Relaxed structures: R-3m B6P(10-11) on Fd-3m CoCr2O4(110)

2 cells of B6P(10-11) on 1 of CoCr2O4(110), with [1-210] along [1-10]; the film is strained by −1.7% and −3.4% in the plane and +0.9% along its normal. The learned potential PET-MAD placed the film on the substrate, for up to three pairs of terminations. DFT then relaxed up to 6 Å on each side of the interface, with the rest of the substrate held and the rest of the film rigid, and the same atoms of each slab alone.

The interface (96 B, 14 Co, 28 Cr, 56 O and 16 P atoms), relaxed in r2SCAN+rVV10:
210
Lattice="5.8707 0 0 0 8.3025 0 0 0 53.76" pbc="T T F"
O 2.947 0.71 6.699
O 2.936 5.435 7.084
Cr 2.939 7.324 7.125
Co 2.937 2.014 8.101
O 1.422 3.236 8.413
O 4.452 3.236 8.415
Cr 1.599 5.065 8.488
Cr 4.272 5.063 8.491
O 1.546 7.075 8.455
O 4.326 7.072 8.46
Co 0 8.095 8.711
O 0.002 5.113 9.6
Cr 0.003 3.056 9.678
O 2.934 5.313 9.861
Cr 2.935 7.27 9.944
O 2.935 0.911 9.978
O 0 1.134 9.993
Cr 1.482 1.072 11.335
Cr 4.389 1.073 11.334
O 1.306 3.016 11.315
O 4.564 3.016 11.316
Co 0 6.178 11.309
O 1.574 7.364 11.349
O 4.295 7.364 11.35
Co 2.935 4.059 11.384
O 2.935 0.947 12.669
O 0 1.129 12.669
Cr 0 3.113 12.797
Cr 2.935 7.265 12.797
O 0 5.098 12.926
O 2.935 5.28 12.926
Co 0 0 14.265
Co 2.935 2.076 14.265
O 1.339 3.204 14.265
O 4.532 3.204 14.265
Cr 1.468 5.189 14.265
Cr 4.403 5.189 14.265
O 1.596 7.174 14.265
O 4.275 7.174 14.265
O 0 5.098 15.604
O 2.935 5.28 15.604
Cr 0 3.113 15.732
Cr 2.935 7.265 15.732
O 2.935 0.947 15.861
O 0 1.129 15.861
Cr 1.468 1.038 17.2
Cr 4.403 1.038 17.2
O 1.339 3.023 17.2
O 4.532 3.023 17.2
Co 2.935 4.151 17.2
Co 0 6.227 17.2
O 1.596 7.356 17.2
O 4.275 7.356 17.2
O 2.935 0.947 18.54
O 0 1.129 18.54
Cr 0 3.113 18.668
Cr 2.935 7.265 18.668
O 0 5.098 18.796
O 2.935 5.28 18.796
Co 0 0 20.136
Co 2.935 2.076 20.136
O 1.339 3.204 20.136
O 4.532 3.204 20.136
Cr 1.468 5.189 20.136
Cr 4.403 5.189 20.136
O 1.596 7.174 20.136
O 4.275 7.174 20.136
O 0 5.098 21.475
O 2.935 5.28 21.475
Cr 0 3.113 21.603
Cr 2.935 7.265 21.603
O 2.935 0.947 21.732
O 0 1.129 21.732
Cr 1.467 1.057 23.07
Cr 4.4 1.051 23.074
O 1.315 3.031 23.077
O 4.541 3.023 23.066
Co 2.933 4.123 23.061
Co 5.869 6.258 23.07
O 1.608 7.376 23.053
O 4.268 7.376 23.068
O 2.928 0.976 24.414
O 5.869 1.146 24.421
Cr 5.851 3.101 24.626
O 2.94 5.319 24.637
Cr 2.916 7.321 24.563
O 5.825 5.099 24.676
O 1.495 7.111 25.788
O 1.387 3.287 25.889
O 4.42 3.287 25.878
Cr 1.461 5.202 25.888
Cr 4.359 5.182 25.947
Co 0.072 8.216 25.905
O 4.317 7.188 25.957
Co 2.902 2.127 26.06
O 2.871 5.283 27.269
O 2.812 0.824 27.537
Cr 4.174 7.703 27.797
P 5.654 2.595 28.602
P 2.731 4.879 28.813
B 2.71 1.223 28.888
B 5.631 6.397 28.923
B 5.644 4.557 29.305
B 2.725 2.982 29.374
B 1.3 1.984 29.646
B 1.152 5.613 29.62
B 4.141 1.998 29.662
B 4.269 5.59 29.683
B 1.755 0.336 30.246
B 3.655 0.336 30.235
B 4.741 7.238 30.313
B 0.708 7.253 30.295
B 1.828 3.171 30.848
B 0.709 4.381 30.768
B 4.738 4.368 30.798
B 3.614 3.168 30.866
B 1.331 1.638 31.399
B 4.111 1.63 31.397
B 1.165 5.918 31.394
B 4.278 5.911 31.42
B 2.715 0.678 31.762
B 5.664 5.059 32.033
B 5.661 6.784 32.024
B 2.722 2.409 32.178
P 5.656 1.759 32.477
P 2.716 5.962 32.485
P 5.66 3.797 33.433
P 2.722 7.936 33.365
B 2.723 3.024 33.774
B 5.658 7.175 33.774
B 5.657 0.636 33.986
B 2.722 4.787 33.986
B 1.358 3.858 34.455
B 4.093 3.873 34.459
B 1.158 8.024 34.459
B 4.293 8.009 34.455
B 1.807 2.4 35.27
B 3.634 2.402 35.268
B 0.699 6.553 35.268
B 4.742 6.551 35.27
B 0.698 1.155 35.394
B 4.74 1.152 35.393
B 1.804 5.303 35.393
B 3.633 5.306 35.394
B 1.35 3.833 36.206
B 4.087 3.845 36.208
B 1.151 7.996 36.208
B 4.285 7.984 36.206
B 2.72 2.918 36.678
B 5.656 7.069 36.678
B 5.654 0.53 36.889
B 2.719 4.682 36.889
P 5.656 3.925 37.265
P 2.721 8.076 37.265
P 2.72 1.774 38.181
P 5.655 5.926 38.181
B 5.658 1.021 38.557
B 2.723 5.172 38.557
B 5.657 2.784 38.77
B 2.722 6.935 38.77
B 1.158 1.87 39.242
B 4.293 1.855 39.238
B 1.358 6.006 39.238
B 4.093 6.021 39.242
B 0.699 0.399 40.051
B 4.742 0.396 40.053
B 1.807 4.548 40.053
B 3.634 4.55 40.051
B 0.698 3.303 40.177
B 4.74 3.3 40.176
B 1.804 7.451 40.176
B 3.633 7.454 40.177
B 1.151 1.842 40.991
B 4.285 1.83 40.989
B 1.35 5.981 40.989
B 4.087 5.993 40.991
B 5.656 0.915 41.461
B 2.72 5.066 41.461
B 5.654 2.678 41.672
B 2.719 6.83 41.672
P 2.721 1.922 42.048
P 5.656 6.073 42.048
P 2.724 3.921 42.95
P 5.659 8.072 42.95
B 5.659 3.179 43.354
B 2.724 7.33 43.354
B 2.723 0.773 43.551
B 5.658 4.924 43.551
B 1.18 4.011 44.02
B 4.269 4.009 44.02
B 1.333 8.16 44.02
B 4.116 8.162 44.02
B 0.681 2.568 44.847
B 4.764 2.567 44.85
B 1.829 6.718 44.85
B 3.617 6.719 44.847
B 1.746 1.296 44.914
B 3.697 1.296 44.916
B 0.762 5.447 44.916
B 4.681 5.447 44.914
B 1.249 3.992 45.829
B 4.198 3.99 45.828
B 1.262 8.141 45.828
B 4.185 8.143 45.829
B 5.659 3.251 46.152
B 2.724 7.402 46.152
B 2.721 0.824 46.282
B 5.657 4.975 46.282
P 2.724 3.436 46.971
P 5.66 7.588 46.971

The strained slab of R-3m B6P(10-11) alone (96 B and 16 P atoms), relaxed in r2SCAN+rVV10:
112
Lattice="5.8707 0 0 0 8.3025 0 0 0 32" pbc="T T F"
P 5.631 2.7 6.712
P 2.696 4.986 6.72
B 2.696 1.353 7.436
B 5.631 4.584 7.524
B 5.631 6.348 7.465
B 2.696 3.108 7.564
B 1.233 2.081 7.841
B 4.158 2.081 7.841
B 1.224 5.633 7.831
B 4.167 5.633 7.832
B 1.724 0.39 8.505
B 3.667 0.389 8.505
B 0.701 7.299 8.576
B 4.69 7.299 8.576
B 0.686 4.439 9.001
B 4.705 4.439 9.002
B 1.803 3.239 9.071
B 3.588 3.239 9.071
B 1.298 1.709 9.63
B 4.094 1.709 9.629
B 1.154 5.963 9.638
B 4.237 5.964 9.639
B 2.696 0.755 10.013
B 5.632 5.127 10.247
B 5.632 6.836 10.259
B 2.696 2.475 10.382
P 5.63 1.826 10.711
P 2.695 6.022 10.72
P 5.633 3.864 11.648
P 2.698 7.996 11.598
B 2.697 3.087 12
B 5.632 7.238 12
B 5.631 0.698 12.212
B 2.696 4.849 12.212
B 1.332 3.92 12.681
B 4.067 3.935 12.685
B 1.132 8.087 12.685
B 4.268 8.072 12.681
B 1.781 2.462 13.496
B 3.608 2.464 13.493
B 0.673 6.616 13.493
B 4.716 6.613 13.496
B 0.672 1.217 13.62
B 4.714 1.214 13.618
B 1.779 5.365 13.618
B 3.607 5.368 13.62
B 1.324 3.895 14.431
B 4.061 3.907 14.433
B 4.259 8.046 14.431
B 1.126 8.059 14.433
B 2.695 2.981 14.903
B 5.63 7.132 14.903
B 5.628 0.593 15.114
B 2.693 4.744 15.114
P 5.63 3.987 15.49
P 2.695 8.138 15.49
P 2.694 1.837 16.407
P 5.629 5.988 16.407
B 5.632 1.083 16.783
B 2.697 5.234 16.783
B 5.631 2.846 16.995
B 2.696 6.997 16.995
B 1.132 1.932 17.468
B 4.268 1.917 17.464
B 1.332 6.068 17.464
B 4.067 6.083 17.468
B 0.673 0.461 18.276
B 4.716 0.459 18.279
B 1.781 4.61 18.279
B 3.608 4.612 18.276
B 0.672 3.365 18.403
B 4.714 3.362 18.401
B 1.779 7.513 18.401
B 3.607 7.516 18.403
B 1.126 1.904 19.216
B 4.259 1.892 19.214
B 1.324 6.043 19.214
B 4.061 6.055 19.216
B 5.63 0.978 19.686
B 2.695 5.129 19.686
B 5.628 2.741 19.897
B 2.693 6.892 19.897
P 2.695 1.984 20.273
P 5.63 6.135 20.273
P 2.698 3.983 21.176
P 5.634 8.134 21.176
B 5.633 3.241 21.579
B 2.698 7.392 21.579
B 2.697 0.835 21.776
B 5.632 4.986 21.776
B 1.154 4.073 22.245
B 4.243 4.071 22.245
B 1.308 8.223 22.245
B 4.09 8.225 22.245
B 1.72 1.358 23.14
B 3.672 1.358 23.141
B 0.656 2.631 23.073
B 4.738 2.63 23.075
B 0.737 5.51 23.141
B 4.655 5.509 23.14
B 1.803 6.781 23.075
B 3.591 6.782 23.073
B 1.224 4.054 24.055
B 4.172 4.052 24.053
B 1.236 8.204 24.053
B 4.159 8.205 24.055
B 5.634 3.313 24.378
B 2.698 7.464 24.378
B 2.696 0.886 24.508
B 5.631 5.037 24.508
P 2.699 3.499 25.197
P 5.634 7.65 25.197
